Relaxed surfaces of AlAsGa5Sb5 (Pmm2)

Miller indices refer to the conventional cell with roughly a = 4.3 Å, b = 12.8 Å, c = 6.0 Å. A slab's termination, or an adsorbate's site, needn't be the most stable one. Unless it was free, the lattice is the bulk crystal's, which may come from another functional.

A (010) slab (1 Al, 1 As, 5 Ga and 5 Sb atoms), relaxed in r2SCAN+rVV10 with the first 4 atoms held:
12
Lattice="4.2663 0 0 0 6.0293 0 0 0 24.934" pbc="T T F"
Ga 2.133 3.068 11.197
Sb 0 1.518 11.254
Ga 0 0.054 13.439
Sb 2.133 4.547 13.405
Sb 0 1.401 6.873
Ga 2.133 2.65 7.733
Al 0 5.931 9.106
As 2.133 4.58 9.217
Sb 0 1.577 15.589
Ga 2.133 3.124 15.661
Ga 0 5.64 17.298
Sb 2.133 4.336 18.045

A (010) slab (2 Al, 2 As, 10 Ga and 10 Sb atoms), relaxed in r2SCAN+rVV10:
24
Lattice="4.2663 0 0 0 12.0586 0 0 0 27.0852" pbc="T T F"
Sb 0 7.399 6.833
Ga 2.133 8.609 7.625
Sb 2.133 4.442 9.024
Ga 0 5.997 9.173
Sb 2.133 10.62 9.345
Ga 0 12.018 9.802
Ga 2.133 3.369 11.401
Sb 0 7.586 11.366
Sb 0 1.784 11.598
Ga 2.133 9.119 11.651
As 2.133 4.662 13.529
Al 0 5.999 13.502
As 2.133 10.691 13.556
Al 0 12.028 13.584
Ga 2.133 3.09 15.435
Sb 0 7.813 15.487
Sb 0 1.557 15.719
Ga 2.133 9.398 15.684
Ga 0 5.988 17.283
Sb 2.133 4.59 17.741
Ga 0 12.027 17.912
Sb 2.133 10.471 18.061
Ga 2.133 2.58 19.46
Sb 0 1.37 20.252

A (100) slab (3 Al, 3 As, 15 Ga and 15 Sb atoms), relaxed in r2SCAN+rVV10 with the first 12 atoms held:
36
Lattice="6.0293 0 0 0 12.8052 0 0 0 24.9457" pbc="T T F"
As 4.527 0 11.406
Ga 3.068 2 11.406
Sb 4.547 4.208 11.406
Ga 3.068 6.403 11.406
Sb 4.547 8.597 11.406
Ga 3.068 10.805 11.406
Al 5.863 0 13.539
Sb 1.518 2.057 13.539
Ga 0.054 4.242 13.539
Sb 1.541 6.403 13.539
Ga 0.054 8.563 13.539
Sb 1.518 10.748 13.539
Sb 4.75 4.202 6.825
Sb 4.75 8.603 6.825
As 4.695 0 7.108
Ga 3.486 2.034 7.64
Ga 3.481 6.403 7.553
Ga 3.486 10.772 7.64
Ga 6.008 4.254 9.184
Ga 6.008 8.551 9.184
Al 5.845 0 9.283
Sb 1.47 2.082 9.293
Sb 1.506 6.403 9.268
Sb 1.47 10.724 9.293
As 4.475 0 15.592
Ga 3.015 2.016 15.75
Sb 4.505 4.227 15.667
Sb 4.505 8.579 15.667
Ga 3.015 10.789 15.75
Ga 2.982 6.403 15.769
Al 0.313 0 17.168
Ga 0.477 4.261 17.34
Ga 0.477 8.544 17.34
Sb 1.688 2.058 18.068
Sb 1.742 6.403 18.142
Sb 1.688 10.747 18.068

A (132) slab (5 Al, 5 As, 25 Ga and 25 Sb atoms), relaxed in r2SCAN+rVV10 with the first 12 atoms held:
60
Lattice="10.4478 0 0 0.0048 14.7827 0 0 0 23.0326" pbc="T T F"
Al 3.388 12.39 11.405
Sb 4.366 2.405 11.511
Ga 6.995 2.422 11.548
Sb 0.889 4.917 11.547
As 0.875 12.32 11.527
Ga 0.033 14.649 11.493
Sb 7.844 14.715 11.492
Ga 3.513 4.909 11.561
Ga 0.031 7.396 11.574
Sb 7.85 7.437 11.571
Sb 4.36 9.921 11.569
Ga 6.997 9.953 11.627
Sb 7.755 7.221 6.943
Sb 4.282 2.206 6.957
Sb 0.794 4.767 6.962
Sb 4.259 9.801 6.984
Sb 0.747 12.163 7.029
As 7.654 14.62 7.184
Ga 3.289 4.523 7.721
Ga 10.25 7.078 7.732
Ga 6.755 9.506 7.728
Ga 6.761 2.009 7.774
Ga 3.263 12.102 7.795
Al 10 14.389 7.786
Ga 3.537 1.136 9.29
Ga 0.087 3.726 9.32
Ga 7.042 6.224 9.323
Ga 3.574 8.701 9.329
Al 6.834 13.595 9.271
Sb 0.892 1.205 9.368
Sb 7.897 3.707 9.408
Sb 4.402 6.183 9.402
Sb 0.926 8.697 9.45
Sb 7.859 11.145 9.436
Ga 0.067 11.212 9.434
As 4.334 13.57 9.419
Sb 0.897 1.194 13.639
As 7.911 11.159 13.598
Al 10.416 11.204 13.609
Sb 4.388 13.542 13.597
Sb 7.851 3.707 13.705
Sb 4.38 6.208 13.706
Sb 0.903 8.706 13.695
Ga 7.038 13.482 13.699
Ga 3.54 1.256 13.772
Ga 0.044 3.703 13.765
Ga 7.018 6.225 13.802
Ga 3.552 8.727 13.807
Al 6.739 9.675 15.143
Ga 3.285 11.849 15.242
Ga 6.714 2.042 15.37
Ga 3.225 4.581 15.394
Ga 10.173 7.09 15.375
Ga 10.232 14.364 15.354
As 4.41 9.797 15.864
Sb 0.78 12.047 16.035
Sb 4.219 2.273 16.144
Sb 0.718 4.772 16.125
Sb 7.683 7.393 16.108
Sb 7.715 14.496 16.082

A (011) slab (4 Al, 4 As, 20 Ga and 20 Sb atoms), relaxed in r2SCAN+rVV10 with the first 16 atoms held:
48
Lattice="8.5326 0 0 0 14.1537 0 0 0 23.8837" pbc="T T F"
Ga 0 7.77 10.823
Ga 4.266 7.77 10.823
Ga 2.133 0.548 10.891
Ga 6.399 0.548 10.891
Sb 0 10.371 11.217
Sb 4.266 10.371 11.217
Sb 2.133 3.176 11.289
Sb 6.399 3.176 11.289
Ga 2.133 11.082 12.595
Ga 6.399 11.082 12.595
Ga 0 3.861 12.664
Ga 4.266 3.861 12.664
Sb 0 6.449 13.089
Sb 4.266 6.449 13.089
As 2.133 13.514 13.063
As 6.399 13.514 13.063
Sb 4.295 4.134 7.333
Sb 8.514 4.148 7.294
As 2.131 11.113 7.456
As 6.388 11.107 7.482
Ga 0.913 1.818 7.83
Ga 1.226 8.964 7.842
Ga 3.408 1.789 7.873
Ga 7.247 8.944 7.888
Al 4.25 11.428 8.734
Al 0.003 11.562 8.73
Ga 6.42 4.354 8.879
Ga 2.123 4.484 8.871
Sb 6.387 7.013 9.459
Sb 2.146 7.079 9.456
Sb 4.277 14.043 9.473
Sb 8.521 14.124 9.475
Al 4.306 13.876 14.333
Al 8.484 14.001 14.369
Ga 6.369 6.861 14.548
Ga 2.171 7.017 14.566
Sb 6.402 9.511 14.814
Sb 4.254 2.346 14.867
Sb 8.531 2.563 15.006
Sb 2.136 9.741 14.956
Ga 8.419 10.762 15.839
Ga 2.24 3.645 15.854
Ga 6.277 3.609 15.878
Ga 4.386 10.743 15.861
Sb 4.938 13.041 16.864
Sb 7.861 13.054 16.862
Sb 2.797 5.917 16.963
Sb 5.726 5.888 16.977

A (100) slab (6 Al, 6 As, 30 Ga and 30 Sb atoms), relaxed in r2SCAN+rVV10:
72
Lattice="12.0586 0 0 0 12.8052 0 0 0 27.0788" pbc="T T F"
Sb 10.75 4.189 6.832
Sb 10.75 8.617 6.832
As 10.683 0 7.138
Ga 9.58 6.403 7.542
Ga 9.547 2.035 7.655
Ga 9.547 10.77 7.655
Sb 1.619 2.041 8.936
Sb 1.667 6.403 8.882
Sb 1.619 10.765 8.936
Ga 0.168 4.241 9.136
Ga 0.168 8.564 9.136
Sb 7.506 6.403 9.194
Al 11.994 0 9.285
Sb 7.435 2.084 9.252
Sb 7.435 10.722 9.252
Ga 6.172 4.274 9.8
Ga 6.172 8.531 9.8
Al 6.035 0 9.967
Ga 2.799 2.009 11.249
Ga 2.764 6.403 11.233
Ga 2.799 10.796 11.249
As 10.483 0 11.34
Sb 10.557 4.223 11.264
Sb 10.557 8.582 11.264
Ga 9.063 2.028 11.48
Sb 4.277 4.226 11.522
Ga 9.054 6.403 11.465
Sb 4.277 8.579 11.522
Ga 9.063 10.777 11.48
As 4.273 0 11.585
Al 11.76 0 13.464
Sb 1.394 2.066 13.512
Ga 11.977 4.248 13.487
Sb 1.418 6.403 13.517
Ga 11.977 8.557 13.487
Sb 1.394 10.74 13.512
Al 5.731 0 13.615
Sb 7.424 2.066 13.566
Ga 5.948 4.248 13.592
Sb 7.447 6.403 13.562
Ga 5.948 8.557 13.592
Sb 7.424 10.74 13.566
As 10.302 0 15.494
Ga 3.034 2.028 15.599
Sb 10.306 4.226 15.557
Ga 3.025 6.403 15.614
Sb 10.306 8.579 15.557
Ga 3.034 10.777 15.599
As 4.454 0 15.738
Ga 8.828 2.009 15.829
Sb 4.528 4.223 15.815
Ga 8.793 6.403 15.846
Sb 4.528 8.582 15.815
Ga 8.828 10.796 15.829
Al 0.006 0 17.111
Ga 0.142 4.274 17.278
Ga 0.142 8.531 17.278
Al 5.965 0 17.793
Sb 1.406 2.084 17.827
Sb 1.406 10.722 17.827
Ga 6.197 4.241 17.943
Sb 1.477 6.403 17.885
Ga 6.197 8.564 17.943
Sb 7.648 2.041 18.143
Sb 7.648 10.765 18.143
Sb 7.696 6.403 18.197
Ga 3.517 2.035 19.423
Ga 3.517 10.77 19.423
Ga 3.551 6.403 19.536
As 4.654 0 19.941
Sb 4.721 4.189 20.246
Sb 4.721 8.617 20.246
